Relaxed structures from a DFT study of the aqueous cleavage of the Si-Si bond of SiH(SiH3)(OH)-SiH3 (a cluster model of silicon) by HF2⁻; 3 further explicit waters

They can include metastable forms and fragments. Learned potentials proposed many of the starting structures.

The reactants' complex (2 F, 15 H, 4 O and 3 Si atoms, charge -1, singlet), relaxed in B3LYP-D4 in a continuum of water:
24
pbc="F F F"
O -0.318 -0.364 -0.025
Si -0.482 -0.902 1.547
Si 1.486 -1.97 2.274
Si -1.022 0.89 2.974
F 1.215 1.776 -3.227
F -0.591 0.522 -3.86
O -0.072 -1.798 -2.458
O -2.253 0.894 -1.691
O 1.546 1.412 -0.603
H -1.739 0.8 -2.521
H -1.601 -1.879 1.523
H 2.621 -1.007 2.274
H 1.307 -2.484 3.659
H 1.841 -3.11 1.386
H -1.18 0.409 4.373
H 0.066 1.905 2.948
H -2.286 1.553 2.555
H 0.342 1.175 -3.55
H 0.395 0.317 -0.218
H -0.258 -1.033 -3.043
H -0.153 -1.416 -1.561
H -1.681 0.455 -1.028
H 1.372 2.257 -0.161
H 1.445 1.597 -1.569

The products' complex (2 F, 15 H, 4 O and 3 Si atoms, charge -1, singlet), relaxed in B3LYP-D4 in a continuum of water:
24
pbc="F F F"
O 0.678 0.021 -1.252
Si -0.55 1.14 -1.507
Si -1.704 2.093 0.317
Si 1.189 -0.276 2.11
F 0.608 2.441 -1.464
F -1.796 -0.166 -1.591
O 0.23 -2.703 -0.897
O 3.352 0.439 -1.136
O -2.228 -2.086 0.214
H -2.163 -1.315 -0.396
H -0.896 1.475 -2.915
H -0.794 2.698 1.333
H -2.578 3.209 -0.162
H -2.603 1.154 1.047
H 1.374 -0.379 3.581
H 1.899 -1.402 1.459
H 1.745 1.015 1.645
H -2.099 -1.709 1.098
H 0.888 -2.98 -0.241
H -0.259 -0.35 1.806
H 3.514 0.932 -0.318
H 0.443 -0.932 -1.17
H 2.368 0.32 -1.162
H -0.618 -2.638 -0.398

An intermediate (2 F, 15 H, 4 O and 3 Si atoms, charge -1, singlet), relaxed in B3LYP-D4 in a continuum of water:
24
pbc="F F F"
O 1.587 -1.126 -0.2
Si 0.113 -0.595 0.764
Si 0.028 -2.553 2.057
Si -1.32 -0.45 -1.101
F -1.344 -0.007 1.807
F 1.507 -3.057 -1.577
O -1.377 2.634 1.368
O 0.177 2.945 -0.907
O 2.252 1.222 -1.521
H 1.925 -0.363 -0.727
H 0.838 0.602 1.262
H 1.024 -3.594 1.673
H -1.32 -3.184 1.965
H 0.253 -2.248 3.5
H -0.598 -0.335 -2.4
H -2.15 -1.689 -1.195
H -2.283 0.685 -1.031
H 1.541 -2.187 -0.966
H -2.286 2.914 1.185
H -1.444 1.671 1.577
H -0.383 2.813 -0.103
H -0.451 2.961 -1.645
H 2.21 1.115 -2.483
H 1.5 1.827 -1.302

An intermediate (2 F, 15 H, 4 O and 3 Si atoms, charge -1, singlet), relaxed in B3LYP-D4 in a continuum of water:
24
pbc="F F F"
O 0.137 1.259 1.537
Si -0.794 2.147 0.518
Si -0.03 2.082 -1.707
Si -1.942 -1.372 -0.972
F -0.676 3.715 0.982
F 0.976 -2.789 2.043
O 2.468 0.455 0.661
O -0.855 -1.268 2.115
O 1.702 -1.905 -0.466
H 2.233 -0.368 0.157
H -2.206 1.8 0.771
H 1.109 3.034 -1.821
H -1.103 2.519 -2.635
H 0.443 0.729 -2.083
H -0.816 -1.791 -1.924
H -2.294 -0.073 -1.691
H -3.031 -2.242 -1.589
H 0.163 -2.11 2.1
H 2.909 1.038 0.024
H 1.062 1.003 1.228
H -1.295 -1.356 1.194
H -0.487 -0.353 2.084
H 1.485 -2.334 0.39
H 0.842 -1.819 -0.917

An intermediate (2 F, 15 H, 4 O and 3 Si atoms, charge -1, singlet), relaxed in B3LYP-D4 in a continuum of water:
24
pbc="F F F"
O 0.229 -1.131 -0.114
Si 1.874 0.219 0.718
Si 1.952 -1.535 2.272
Si 0.137 1.784 0.922
F -0.475 -0.502 -2.483
F 3.185 1.164 1.253
O -2.84 0.022 -1.575
O 0.81 1.652 -3.18
O -2.367 -1.214 0.824
H -0.642 -1.214 0.344
H 2.378 -0.063 -0.644
H 0.599 -1.798 2.832
H 2.432 -2.792 1.636
H 2.862 -1.231 3.411
H -0.911 1.28 1.849
H 0.63 3.082 1.462
H -0.512 2.058 -0.389
H 0.313 0.834 -2.901
H -2.895 0.981 -1.454
H -1.935 -0.139 -1.972
H -2.644 -0.77 -0.018
H 0.584 2.313 -2.509
H -0.007 -0.899 -1.065
H -2.756 -2.1 0.781
